Relaxed crystal structures

TiSiTe (P4/nmm), relaxed in r2SCAN+rVV10:
{"group": "P4/nmm", "origin": 2, "cell": {"a": 3.541, "c": 9.629}, "sites": [["Ti", "2c", 0.25, 0.25, 0.2068], ["Si", "2a", 0.75, 0.25, 0], ["Te", "2c", 0.25, 0.25, 0.6593]]}

TiSiTe (I4/mmm), relaxed in r2SCAN+rVV10:
{"group": "I4/mmm", "cell": {"a": 3.527, "c": 19.846}, "sites": [["Ti", "4e", 0, 0, 0.0999], ["Si", "4c", 0, 0.5, 0], ["Te", "4e", 0, 0, 0.3314]]}
